Relaxed structures: Fm-3m Ca(111) on I4/mcm Nb5Si3(110)

8 cells of Ca(111) on 3 of Nb5Si3(110), with [12-3] along [1-13]; the film is strained by +4.2% and −3.5% in the plane and −0.1% along its normal. The learned potential PET-MAD placed the film on the substrate, for up to three pairs of terminations. DFT then relaxed up to 6 Å on each side of the interface, with the rest of the substrate held and the rest of the film rigid, and the same atoms of each slab alone.

The interface (Ca32Nb60Si36), relaxed in r2SCAN+rVV10:
128
Lattice="7.5773 7.0929 0 -7.5772 7.0929 0 0 0 38.4" pbc="T T F"
Nb 0.002 2.159 6.994
Si -2.523 3.545 6.961
Si 2.528 3.545 6.961
Nb -5.052 4.935 6.998
Nb 0 4.935 6.998
Nb 5.051 4.935 6.998
Nb -2.524 9.252 6.994
Nb 2.528 9.252 6.994
Si 0.003 10.638 6.961
Nb -2.522 6.06 7.998
Nb 2.53 6.06 7.998
Nb -5.05 8.127 8
Nb 0.002 8.127 8
Nb 5.054 8.127 8
Nb 0.004 13.153 7.998
Si -0.002 1.225 9.393
Nb -3.787 3.546 9.378
Nb -1.269 3.546 9.379
Nb 1.265 3.546 9.378
Nb 3.783 3.546 9.379
Si -5.057 5.867 9.392
Si -0.006 5.867 9.392
Si 5.046 5.867 9.392
Si -2.528 8.318 9.393
Si 2.524 8.318 9.393
Nb -1.261 10.639 9.378
Nb 1.257 10.639 9.379
Nb -2.527 6.086 10.822
Nb 2.524 6.086 10.822
Nb -5.053 8.101 10.821
Nb -0.001 8.101 10.821
Nb 5.05 8.101 10.821
Nb -0.002 13.179 10.822
Si -2.528 3.547 11.712
Si 2.523 3.547 11.712
Si -0.003 10.64 11.712
Nb 0 2.095 11.912
Nb -5.052 4.998 11.912
Nb 0 4.998 11.912
Nb 5.051 4.998 11.912
Nb -2.526 9.187 11.912
Nb 2.526 9.187 11.912
Si -6.314 7.093 12.925
Si -3.789 7.093 12.925
Si -1.263 7.093 12.925
Si 1.263 7.093 12.925
Si 3.789 7.093 12.925
Si 6.314 7.093 12.925
Nb -2.526 4.998 13.936
Nb 2.526 4.998 13.936
Nb -5.052 9.187 13.936
Nb 0 9.187 13.936
Nb 5.052 9.188 13.936
Nb 0 12.091 13.936
Si 0 3.546 14.137
Si -2.526 10.639 14.137
Si 2.526 10.639 14.137
Nb 0 1.01 15.028
Nb -5.05 6.076 15.023
Nb -0.001 6.07 15.012
Nb 5.051 6.078 15.024
Nb -2.523 8.115 15.015
Nb 2.524 8.114 15.017
Nb -1.261 3.544 16.475
Nb 1.262 3.541 16.474
Si -2.531 5.88 16.462
Si 2.528 5.882 16.459
Si -5.051 8.299 16.468
Si 0.003 8.306 16.462
Si 5.053 8.3 16.465
Nb -3.784 10.641 16.477
Nb -1.264 10.641 16.479
Nb 1.27 10.64 16.486
Nb 3.784 10.641 16.482
Si 0.003 12.978 16.471
Nb 0.009 0.977 17.937
Nb -5.042 6.097 17.917
Nb -0.003 6.077 17.869
Nb 5.045 6.104 17.916
Nb -2.517 8.105 17.876
Nb 2.519 8.096 17.886
Si 0.001 3.522 18.878
Nb -2.519 4.989 18.94
Nb 2.533 4.974 18.925
Nb -5.064 9.221 18.929
Nb 0.004 9.189 18.948
Nb 5.067 9.225 18.921
Si 2.535 10.641 18.912
Si -2.529 10.657 18.892
Nb 0 12.048 18.929
Si 1.261 7.009 19.933
Si -1.256 7.068 19.927
Si -6.295 6.994 20.049
Si 6.293 7.042 20.037
Si -3.77 7.218 19.966
Si 3.774 7.219 19.99
Ca -0.112 4.987 21.604
Ca -2.144 9.161 21.645
Ca -4.216 5.145 21.796
Ca 1.904 9.033 21.76
Ca 3.694 5.259 22.022
Ca 1.846 1.753 22.172
Ca 5.485 8.828 22.191
Ca -0.16 12.505 22.238
Ca -2.079 6.695 25.045
Ca 1.736 6.698 25.157
Ca -0.159 10.201 25.224
Ca -0.139 3.168 25.27
Ca -5.839 6.684 25.349
Ca -3.893 10.252 25.277
Ca 3.59 10.263 25.255
Ca 5.514 6.686 25.373
Ca -0.157 0.956 28.458
Ca -2.052 4.503 28.458
Ca 1.737 4.503 28.458
Ca -3.946 8.049 28.458
Ca -0.157 8.049 28.458
Ca 3.631 8.049 28.458
Ca -2.051 11.595 28.458
Ca 1.737 11.595 28.458
Ca -2.054 2.351 31.546
Ca 1.735 2.351 31.546
Ca -3.948 5.897 31.546
Ca -0.159 5.897 31.546
Ca 3.629 5.897 31.546
Ca -2.054 9.443 31.546
Ca 1.735 9.443 31.546
Ca -0.159 12.99 31.546

The strained slab of Fm-3m Ca(111) alone (Ca32), relaxed in r2SCAN+rVV10:
32
Lattice="7.5773 7.0929 0 -7.5772 7.0929 0 0 0 22.4" pbc="T T F"
Ca 1.724 1.742 6.517
Ca -3.963 5.282 6.519
Ca -0.175 5.294 6.511
Ca 3.61 5.294 6.516
Ca -2.068 8.834 6.515
Ca 1.722 8.847 6.509
Ca 5.511 8.834 6.518
Ca -0.178 12.386 6.513
Ca -0.155 3.128 9.616
Ca -5.84 6.671 9.619
Ca -2.052 6.67 9.621
Ca 1.738 6.675 9.619
Ca 5.528 6.672 9.621
Ca -3.944 10.219 9.621
Ca -0.154 10.219 9.62
Ca 3.635 10.215 9.624
Ca -0.157 0.973 12.804
Ca -2.051 4.519 12.804
Ca 1.737 4.519 12.804
Ca -3.946 8.065 12.804
Ca -0.157 8.065 12.804
Ca 3.632 8.065 12.804
Ca -2.051 11.612 12.804
Ca 1.737 11.612 12.804
Ca -2.053 2.367 15.891
Ca 1.735 2.367 15.891
Ca -3.948 5.913 15.891
Ca -0.159 5.913 15.891
Ca 3.63 5.913 15.891
Ca -2.053 9.46 15.891
Ca 1.735 9.46 15.891
Ca -0.159 13.006 15.891

The interface (Ca32Nb60Si36), relaxed in r2SCAN+rVV10:
128
Lattice="7.5773 7.0929 0 -7.5772 7.0929 0 0 0 38.4" pbc="T T F"
Nb -0.003 0.844 6.941
Nb -5.054 6.24 6.943
Nb -0.002 6.24 6.943
Nb 5.049 6.24 6.943
Nb -2.529 7.937 6.941
Nb 2.523 7.937 6.941
Si 0.002 3.547 7.511
Si -2.524 10.64 7.511
Si 2.528 10.64 7.511
Nb -2.528 5.035 7.971
Nb 2.524 5.035 7.971
Nb -5.05 9.149 7.967
Nb 0.001 9.149 7.967
Nb 5.053 9.149 7.967
Nb -0.002 12.128 7.971
Si -6.314 7.092 8.99
Si -3.788 7.093 8.991
Si -1.263 7.092 8.99
Si 1.263 7.093 8.991
Si 3.789 7.092 8.99
Si 6.315 7.093 8.991
Nb 0.003 2.115 9.883
Nb -5.05 4.98 9.886
Nb 0.001 4.98 9.886
Nb 5.053 4.98 9.886
Nb -2.523 9.208 9.883
Nb 2.529 9.208 9.883
Si -2.525 3.544 10.144
Si 2.526 3.544 10.144
Si 0.001 10.637 10.144
Nb -2.524 6.064 11.039
Nb 2.528 6.064 11.039
Nb -5.05 8.12 11.039
Nb 0.002 8.12 11.039
Nb 5.053 8.12 11.039
Nb 0.002 13.157 11.039
Si 0 1.213 12.453
Nb -3.789 3.546 12.453
Nb -1.263 3.546 12.453
Nb 1.263 3.546 12.453
Nb 3.789 3.546 12.453
Si -5.052 5.88 12.453
Si 0 5.88 12.453
Si 5.051 5.88 12.453
Si -2.526 8.305 12.453
Si 2.526 8.306 12.453
Nb -1.263 10.639 12.453
Nb 1.263 10.639 12.453
Nb -2.526 6.081 13.905
Nb 2.526 6.081 13.905
Nb -5.052 8.105 13.905
Nb 0 8.105 13.905
Nb 5.051 8.105 13.905
Nb 0 13.174 13.905
Si -2.525 3.543 14.769
Si 2.525 3.545 14.776
Si 0 10.644 14.766
Nb 0 2.073 14.981
Nb -5.054 5.025 14.981
Nb 0.001 5.034 14.98
Nb 5.053 5.023 14.982
Nb -2.527 9.154 14.98
Nb 2.527 9.157 14.979
Si -6.315 7.096 16.024
Si -3.787 7.094 16.038
Si -1.262 7.093 16.047
Si 1.262 7.092 16.045
Si 3.788 7.093 16.032
Si 6.315 7.096 16.02
Nb -2.53 4.978 16.944
Nb 0.003 9.213 16.934
Nb 2.529 4.986 16.963
Nb -5.051 9.198 16.969
Nb 5.05 9.2 16.963
Nb 0.002 12.082 16.959
Si 0 3.551 17.164
Si -2.522 10.636 17.164
Si 2.524 10.637 17.163
Nb -0.006 1.041 18.137
Nb 5.075 6.051 18.141
Nb -5.078 6.049 18.15
Nb 0.002 6.036 18.192
Nb -2.535 8.148 18.184
Nb 2.545 8.143 18.172
Nb 3.783 3.548 19.417
Nb -3.79 3.562 19.427
Nb -1.261 3.578 19.419
Nb 1.268 3.565 19.418
Si -2.602 5.895 19.426
Si 0.021 8.294 19.412
Nb -1.272 10.606 19.432
Nb 1.27 10.61 19.431
Si 2.623 5.904 19.466
Si -5.134 8.291 19.484
Si 5.114 8.308 19.476
Si -0.02 12.96 19.478
Ca -0.092 1.53 21.619
Ca -5.532 5.575 21.699
Ca 5.342 5.587 21.656
Ca 3.386 8.742 21.862
Ca -3.738 8.881 22.024
Ca 1.606 5.264 22.137
Ca -1.9 5.228 22.193
Ca -0.179 9.129 22.251
Ca -0.104 13.779 25.116
Ca -1.987 3.079 25.234
Ca 1.733 3.114 25.246
Ca 3.642 6.727 25.219
Ca -3.866 6.736 25.259
Ca -0.118 6.775 25.304
Ca -2.065 10.347 25.3
Ca 1.838 10.331 25.252
Ca -3.906 4.548 28.429
Ca -0.118 4.548 28.429
Ca 3.671 4.548 28.429
Ca -5.801 8.094 28.429
Ca -2.012 8.094 28.429
Ca 1.777 8.094 28.429
Ca 5.565 8.094 28.429
Ca -0.118 11.641 28.429
Ca -0.12 2.396 31.517
Ca -5.803 5.942 31.517
Ca -2.014 5.942 31.517
Ca 1.774 5.942 31.517
Ca 5.563 5.942 31.517
Ca -3.908 9.489 31.517
Ca -0.12 9.489 31.517
Ca 3.669 9.489 31.517

The interface (Ca32Nb60Si36), relaxed in r2SCAN+rVV10:
128
Lattice="7.5773 7.0929 0 -7.5772 7.0929 0 0 0 38.4" pbc="T T F"
Si -0.002 1.261 6.962
Nb -3.773 3.547 7.001
Nb -1.278 3.546 7.004
Nb 1.278 3.547 7.001
Nb 3.773 3.546 7.004
Si -5.053 5.835 6.963
Si -0.002 5.835 6.963
Si 5.05 5.835 6.963
Si -2.528 8.353 6.962
Si 2.524 8.353 6.962
Nb -1.247 10.64 7.001
Nb 1.248 10.639 7.004
Nb -2.526 6.068 8.235
Nb 2.526 6.068 8.235
Nb -5.052 8.124 8.239
Nb 0 8.124 8.239
Nb 5.051 8.124 8.239
Nb 0 13.161 8.235
Si -2.529 3.549 9.262
Si 2.522 3.549 9.262
Si -0.004 10.642 9.262
Nb -0.001 2.128 9.462
Nb -5.055 4.965 9.462
Nb -0.003 4.965 9.462
Nb 5.048 4.965 9.462
Nb -2.527 9.22 9.462
Nb 2.525 9.22 9.462
Si -6.315 7.092 10.379
Si -3.79 7.092 10.379
Si -1.264 7.092 10.379
Si 1.261 7.092 10.379
Si 3.788 7.092 10.379
Si 6.313 7.092 10.379
Nb -2.527 5.02 11.435
Nb 2.524 5.02 11.435
Nb -5.05 9.168 11.434
Nb 0.001 9.168 11.434
Nb 5.053 9.168 11.434
Nb -0.001 12.112 11.435
Si 0 3.546 11.624
Si -2.526 10.639 11.624
Si 2.526 10.639 11.624
Nb 0 1.012 12.506
Nb -5.051 6.081 12.506
Nb 0 6.081 12.506
Nb 5.052 6.081 12.506
Nb -2.526 8.105 12.506
Nb 2.526 8.105 12.506
Nb -3.789 3.546 13.958
Nb -1.263 3.546 13.958
Nb 1.263 3.546 13.958
Nb 3.789 3.546 13.958
Si -2.526 5.88 13.958
Si 2.526 5.88 13.958
Si -5.052 8.305 13.958
Si 0 8.305 13.958
Si 5.051 8.306 13.958
Nb -1.263 10.639 13.958
Nb 1.263 10.639 13.958
Si 0 12.973 13.958
Nb 0 1.013 15.399
Nb -5.051 6.075 15.4
Nb 0.001 6.079 15.4
Nb 5.051 6.075 15.399
Nb -2.527 8.11 15.4
Nb 2.527 8.11 15.4
Si -0.002 3.546 16.278
Si -2.538 10.639 16.31
Si 2.54 10.639 16.308
Nb 0 9.215 16.533
Nb 0 12.061 16.532
Nb -2.522 4.967 16.554
Nb 2.522 4.967 16.552
Nb -5.056 9.214 16.552
Nb 5.057 9.214 16.554
Si -3.788 7.09 17.437
Si 3.789 7.089 17.437
Si -6.311 7.079 17.455
Si -1.267 7.101 17.451
Si 1.268 7.101 17.455
Si 6.311 7.079 17.452
Nb 0.003 2.06 18.435
Nb 0.002 5.03 18.438
Nb -5.064 5.024 18.5
Nb 5.061 5.025 18.505
Nb -2.516 9.155 18.498
Nb 2.514 9.156 18.494
Si 0.003 10.637 18.849
Si 2.445 3.544 18.94
Si -2.446 3.544 18.952
Nb -2.562 6.18 19.475
Nb 2.571 6.189 19.482
Nb -0.007 7.942 19.517
Nb -5.008 7.993 19.477
Nb 5.017 8.002 19.471
Nb -0.006 13.332 19.518
Ca -0.07 3.545 21.328
Ca 3.733 3.538 21.596
Ca 3.712 10.633 21.557
Ca -0.059 10.633 21.761
Ca -5.718 6.901 22.231
Ca 5.578 6.859 22.22
Ca -1.966 7.348 22.212
Ca 1.825 7.307 22.223
Ca -1.977 4.873 25.11
Ca 1.84 4.867 25.127
Ca -0.073 1.382 25.238
Ca 1.822 11.908 25.25
Ca -3.871 8.476 25.287
Ca -0.07 8.474 25.3
Ca 3.732 8.477 25.281
Ca -1.96 11.903 25.255
Ca -1.966 2.7 28.419
Ca 1.823 2.7 28.419
Ca -3.86 6.246 28.419
Ca -0.072 6.246 28.419
Ca 3.717 6.246 28.419
Ca -1.966 9.793 28.419
Ca 1.823 9.793 28.419
Ca -0.072 13.339 28.419
Ca -3.863 4.094 31.507
Ca -0.074 4.094 31.507
Ca 3.715 4.094 31.507
Ca -5.757 7.641 31.507
Ca -1.968 7.641 31.507
Ca 1.82 7.641 31.507
Ca 5.609 7.641 31.507
Ca -0.074 11.187 31.507
